Relaxed structures: Immm Rb2PtS2(011) on Fm-3m NaCl(100)

7 cells of Rb2PtS2(011) on 10 of NaCl(100), with [31-1] along [011]; the film is strained by +3.7% and −4.4% in the plane and +0.7% along its normal. The learned potential PET-MAD placed the film on the substrate, for up to three pairs of terminations. DFT then relaxed up to 6 Å on each side of the interface, with the rest of the substrate held and the rest of the film rigid, and the same atoms of each slab alone.

The interface (70 Cl, 70 Na, 28 Pt, 56 Rb and 56 S atoms), relaxed in r2SCAN+rVV10:
280
Lattice="7.8509 0 0 0 19.6273 0 0 0 56" pbc="T T F"
Cl 1.966 1.96 7.562
Cl 5.891 1.96 7.562
Cl 1.966 5.886 7.562
Cl 5.891 5.886 7.562
Cl 1.966 9.811 7.562
Cl 5.891 9.811 7.562
Cl 1.966 13.737 7.562
Cl 5.891 13.737 7.562
Cl 1.966 17.662 7.562
Cl 5.891 17.662 7.562
Na 0.003 -0.001 7.668
Na 3.929 -0.001 7.668
Na 0.003 3.924 7.668
Na 3.929 3.924 7.668
Na 0.003 7.85 7.668
Na 3.929 7.85 7.668
Na 0.003 11.775 7.668
Na 3.929 11.775 7.668
Na 0.003 15.701 7.668
Na 3.929 15.701 7.668
Cl 0.003 -0.001 10.408
Cl 3.928 -0.001 10.408
Na 1.974 1.968 10.376
Na 5.899 1.968 10.376
Cl 0.003 3.925 10.408
Cl 3.928 3.925 10.408
Na 1.974 5.893 10.376
Na 5.899 5.893 10.376
Cl 0.003 7.85 10.408
Cl 3.928 7.85 10.408
Na 1.974 9.819 10.376
Na 5.899 9.819 10.376
Cl 0.003 11.776 10.408
Cl 3.928 11.776 10.408
Na 1.974 13.744 10.376
Na 5.899 13.744 10.376
Cl 0.003 15.701 10.408
Cl 3.928 15.701 10.408
Na 1.974 17.669 10.376
Na 5.899 17.669 10.376
Na 0 0 13.174
Na 3.926 0 13.174
Cl 1.963 1.963 13.174
Cl 5.888 1.963 13.174
Na 0 3.925 13.174
Na 3.926 3.925 13.174
Cl 1.963 5.888 13.174
Cl 5.888 5.888 13.174
Na 0 7.851 13.174
Na 3.926 7.851 13.174
Cl 1.963 9.814 13.174
Cl 5.888 9.814 13.174
Na 0 11.776 13.174
Na 3.926 11.776 13.174
Cl 1.963 13.739 13.174
Cl 5.888 13.739 13.174
Na 0 15.702 13.174
Na 3.926 15.702 13.174
Cl 1.963 17.665 13.174
Cl 5.888 17.665 13.174
Cl 0 0 15.95
Cl 3.926 0 15.95
Na 1.963 1.963 15.95
Na 5.888 1.963 15.95
Cl 0 3.925 15.95
Cl 3.926 3.925 15.95
Na 1.963 5.888 15.95
Na 5.888 5.888 15.95
Cl 0 7.851 15.95
Cl 3.926 7.851 15.95
Na 1.963 9.814 15.95
Na 5.888 9.814 15.95
Cl 0 11.776 15.95
Cl 3.926 11.776 15.95
Na 1.963 13.739 15.95
Na 5.888 13.739 15.95
Cl 0 15.702 15.95
Cl 3.926 15.702 15.95
Na 1.963 17.665 15.95
Na 5.888 17.665 15.95
Na 0 0 18.726
Na 3.926 0 18.726
Cl 1.963 1.963 18.726
Cl 5.888 1.963 18.726
Na 0 3.925 18.726
Na 3.926 3.925 18.726
Cl 1.963 5.888 18.726
Cl 5.888 5.888 18.726
Na 0 7.851 18.726
Na 3.926 7.851 18.726
Cl 1.963 9.814 18.726
Cl 5.888 9.814 18.726
Na 0 11.776 18.726
Na 3.926 11.776 18.726
Cl 1.963 13.739 18.726
Cl 5.888 13.739 18.726
Na 0 15.702 18.726
Na 3.926 15.702 18.726
Cl 1.963 17.665 18.726
Cl 5.888 17.665 18.726
Cl 3.913 7.859 21.423
Cl 7.845 11.768 21.418
Cl 3.939 15.695 21.435
Cl 3.913 0.006 21.548
Na 1.959 1.987 21.523
Cl 7.829 3.934 21.482
Na 1.951 5.895 21.536
Na 5.888 5.934 21.513
Na 1.962 9.834 21.507
Cl 3.924 11.774 21.52
Na 1.965 13.726 21.547
Na 5.887 13.709 21.522
Na 1.953 17.613 21.532
Cl 0.015 19.612 21.537
Na 5.898 1.936 21.56
Cl 3.95 3.913 21.579
Cl 7.848 7.862 21.566
Na 5.874 9.827 21.56
Cl 7.836 15.698 21.576
Na 5.898 17.658 21.556
Na 3.833 7.936 24.034
Na 0.026 11.772 24.024
Na 4.003 15.538 24.052
Na 7.725 4.077 24.156
Na 3.791 0.099 24.311
Cl 1.872 2.052 24.311
Cl 5.801 6.029 24.276
Cl 1.912 9.826 24.259
Cl 5.95 13.674 24.292
Cl 2.058 17.516 24.326
Na 0.163 19.493 24.284
Na 4.056 3.825 24.448
Cl 2.014 5.83 24.382
Cl 1.942 13.741 24.428
Cl 5.759 17.75 24.44
Cl 6.027 1.875 24.468
Cl 5.864 9.829 24.587
Na 0.085 7.823 24.804
Na 7.7 15.768 24.806
Na 3.873 11.781 25.217
Rb 3.74 16.732 27.293
Rb 0.443 2.587 27.35
Rb 4.941 8.178 27.375
Rb 7.177 11.047 27.416
Rb 6.002 19.487 27.378
Rb 2.679 5.427 27.512
Rb 1.579 13.818 27.583
S 6.998 16.191 27.741
S 3.629 2.239 27.815
S 5.889 4.957 27.798
S 0.245 7.826 27.777
S 2.551 10.64 27.795
S 4.724 13.41 27.826
S 1.322 19.067 27.797
Pt 2.068 8.666 29.036
Pt 0.914 17.083 29.041
Pt 3.152 0.266 29.054
Pt 5.44 3.04 29.096
Pt 7.661 5.858 29.061
Pt 4.312 11.464 29.11
Pt 6.545 14.266 29.06
S 4.988 1.053 30.328
S 7.281 3.886 30.323
S 1.623 6.725 30.327
S 3.892 9.458 30.313
S 0.492 15.131 30.335
S 2.738 17.911 30.294
S 6.145 12.308 30.35
Rb 0.335 0.573 30.902
Rb 2.606 3.352 30.919
Rb 4.846 6.154 30.914
Rb 7.079 8.977 30.902
Rb 1.489 11.76 30.934
Rb 3.719 14.597 30.91
Rb 5.944 17.395 30.881
Rb 5.969 2.655 33.136
Rb 0.361 5.459 33.136
Rb 2.605 8.263 33.136
Rb 4.848 11.067 33.136
Rb 7.091 13.871 33.136
Rb 1.483 16.675 33.136
Rb 3.726 19.479 33.136
S 1.273 2.116 33.7
S 3.516 4.92 33.7
S 5.759 7.724 33.7
S 0.151 10.528 33.7
S 2.394 13.332 33.7
S 4.637 16.136 33.7
S 6.88 18.94 33.7
Pt 0.848 0.135 34.946
Pt 3.091 2.939 34.946
Pt 5.334 5.743 34.946
Pt 7.577 8.547 34.946
Pt 1.969 11.351 34.946
Pt 4.213 14.154 34.946
Pt 6.456 16.958 34.946
S 2.666 0.957 36.19
S 4.909 3.761 36.19
S 7.152 6.564 36.19
S 1.544 9.368 36.19
S 3.788 12.172 36.19
S 6.031 14.976 36.19
S 0.423 17.78 36.19
Rb 5.821 0.423 36.754
Rb 0.213 3.227 36.754
Rb 2.456 6.031 36.754
Rb 4.699 8.835 36.754
Rb 6.942 11.639 36.754
Rb 1.335 14.443 36.754
Rb 3.578 17.247 36.754
Rb 3.546 2.474 39.012
Rb 5.789 5.278 39.012
Rb 0.181 8.082 39.012
Rb 2.424 10.886 39.012
Rb 4.667 13.69 39.012
Rb 6.91 16.494 39.012
Rb 1.302 19.298 39.012
S 6.7 1.935 39.576
S 1.092 4.739 39.576
S 3.335 7.543 39.576
S 5.578 10.347 39.576
S 7.821 13.151 39.576
S 2.213 15.955 39.576
S 4.457 18.759 39.576
Pt 0.667 2.758 40.822
Pt 2.91 5.562 40.822
Pt 5.153 8.366 40.822
Pt 7.397 11.169 40.822
Pt 1.789 13.973 40.822
Pt 4.032 16.777 40.822
Pt 6.275 19.581 40.822
S 0.242 0.775 42.066
S 2.485 3.579 42.066
S 4.729 6.383 42.066
S 6.972 9.187 42.066
S 1.364 11.991 42.066
S 3.607 14.795 42.066
S 5.85 17.599 42.066
Rb 3.397 0.242 42.631
Rb 5.64 3.046 42.631
Rb 0.033 5.85 42.631
Rb 2.276 8.654 42.631
Rb 4.519 11.458 42.631
Rb 6.762 14.262 42.631
Rb 1.154 17.065 42.631
Rb 1.165 2.329 44.835
Rb 3.408 5.133 44.835
Rb 5.651 7.937 44.835
Rb 0.043 10.741 44.835
Rb 2.286 13.545 44.835
Rb 4.529 16.349 44.835
Rb 6.773 19.153 44.835
S 4.345 1.836 45.454
S 6.588 4.64 45.454
S 0.981 7.444 45.454
S 3.224 10.248 45.454
S 5.467 13.052 45.454
S 7.71 15.855 45.454
S 2.102 18.659 45.454
Pt 6.207 2.638 46.672
Pt 0.6 5.442 46.672
Pt 2.843 8.246 46.672
Pt 5.086 11.05 46.672
Pt 7.329 13.854 46.672
Pt 1.721 16.658 46.672
Pt 3.964 19.462 46.672
S 5.789 0.668 47.915
S 0.181 3.472 47.915
S 2.424 6.276 47.915
S 4.667 9.079 47.915
S 6.91 11.883 47.915
S 1.303 14.687 47.915
S 3.546 17.491 47.915
Rb 1.136 0.277 48.411
Rb 3.379 3.081 48.411
Rb 5.622 5.885 48.411
Rb 0.014 8.689 48.411
Rb 2.257 11.492 48.411
Rb 4.5 14.296 48.411
Rb 6.744 17.1 48.411

The strained slab of Immm Rb2PtS2(011) alone (28 Pt, 56 Rb and 56 S atoms), relaxed in r2SCAN+rVV10:
140
Lattice="7.8509 0 0 0 19.6273 0 0 0 34.56" pbc="T T F"
Rb 0.387 2.626 6.79
Rb 2.631 5.43 6.794
Rb 4.874 8.232 6.793
Rb 7.118 11.037 6.794
Rb 1.511 13.84 6.796
Rb 3.753 16.644 6.788
Rb 5.997 19.449 6.799
S 3.578 2.227 7.231
S 5.823 5.03 7.228
S 0.214 7.835 7.229
S 2.458 10.637 7.229
S 4.701 13.442 7.23
S 6.944 16.246 7.229
S 1.337 19.049 7.229
Pt 3.156 0.254 8.483
Pt 5.399 3.058 8.482
Pt 7.643 5.861 8.482
Pt 2.035 8.666 8.482
Pt 4.278 11.469 8.483
Pt 6.521 14.274 8.483
Pt 0.914 17.076 8.482
S 5.005 1.068 9.721
S 7.25 3.87 9.718
S 1.641 6.675 9.719
S 3.884 9.478 9.719
S 6.127 12.282 9.72
S 0.52 15.086 9.72
S 2.765 17.889 9.717
Rb 0.349 0.563 10.325
Rb 2.591 3.369 10.326
Rb 4.835 6.171 10.325
Rb 7.078 8.976 10.326
Rb 1.47 11.78 10.325
Rb 3.714 14.585 10.326
Rb 5.958 17.385 10.326
Rb 5.968 2.656 12.544
Rb 0.36 5.46 12.544
Rb 2.603 8.264 12.544
Rb 4.847 11.068 12.544
Rb 7.09 13.872 12.544
Rb 1.482 16.676 12.544
Rb 3.725 19.48 12.544
S 1.271 2.117 13.108
S 3.515 4.921 13.108
S 5.758 7.725 13.108
S 0.15 10.529 13.108
S 2.393 13.333 13.108
S 4.636 16.137 13.108
S 6.879 18.94 13.108
Pt 0.847 0.136 14.354
Pt 3.09 2.94 14.354
Pt 5.333 5.744 14.354
Pt 7.576 8.547 14.354
Pt 1.968 11.351 14.354
Pt 4.211 14.155 14.354
Pt 6.454 16.959 14.354
S 2.665 0.958 15.598
S 4.908 3.761 15.598
S 7.151 6.565 15.598
S 1.543 9.369 15.598
S 3.786 12.173 15.598
S 6.03 14.977 15.598
S 0.422 17.781 15.598
Rb 5.82 0.424 16.162
Rb 0.212 3.228 16.162
Rb 2.455 6.032 16.162
Rb 4.698 8.836 16.162
Rb 6.941 11.64 16.162
Rb 1.333 14.443 16.162
Rb 3.577 17.247 16.162
Rb 3.544 2.475 18.42
Rb 5.788 5.279 18.42
Rb 0.18 8.083 18.42
Rb 2.423 10.887 18.42
Rb 4.666 13.691 18.42
Rb 6.909 16.494 18.42
Rb 1.301 19.298 18.42
S 6.699 1.936 18.984
S 1.091 4.74 18.984
S 3.334 7.544 18.984
S 5.577 10.348 18.984
S 7.82 13.151 18.984
S 2.212 15.955 18.984
S 4.455 18.759 18.984
Pt 0.666 2.759 20.23
Pt 2.909 5.562 20.23
Pt 5.152 8.366 20.23
Pt 7.395 11.17 20.23
Pt 1.788 13.974 20.23
Pt 4.031 16.778 20.23
Pt 6.274 19.582 20.23
S 0.241 0.776 21.474
S 2.484 3.58 21.474
S 4.727 6.384 21.474
S 6.97 9.188 21.474
S 1.363 11.992 21.474
S 3.606 14.796 21.474
S 5.849 17.6 21.474
Rb 3.396 0.243 22.039
Rb 5.639 3.047 22.039
Rb 0.031 5.851 22.039
Rb 2.274 8.655 22.039
Rb 4.518 11.459 22.039
Rb 6.761 14.262 22.039
Rb 1.153 17.066 22.039
Rb 1.163 2.33 24.243
Rb 3.407 5.134 24.243
Rb 5.65 7.938 24.243
Rb 0.042 10.742 24.243
Rb 2.285 13.546 24.243
Rb 4.528 16.35 24.243
Rb 6.771 19.154 24.243
S 4.344 1.837 24.863
S 6.587 4.641 24.863
S 0.979 7.445 24.863
S 3.222 10.248 24.863
S 5.466 13.052 24.863
S 7.709 15.856 24.863
S 2.101 18.66 24.863
Pt 6.206 2.639 26.081
Pt 0.598 5.443 26.081
Pt 2.841 8.247 26.081
Pt 5.085 11.051 26.081
Pt 7.328 13.854 26.081
Pt 1.72 16.658 26.081
Pt 3.963 19.462 26.081
S 5.788 0.669 27.323
S 0.18 3.473 27.323
S 2.423 6.276 27.323
S 4.666 9.08 27.323
S 6.909 11.884 27.323
S 1.301 14.688 27.323
S 3.544 17.492 27.323
Rb 1.135 0.278 27.82
Rb 3.378 3.082 27.82
Rb 5.621 5.886 27.82
Rb 0.013 8.689 27.82
Rb 2.256 11.493 27.82
Rb 4.499 14.297 27.82
Rb 6.742 17.101 27.82
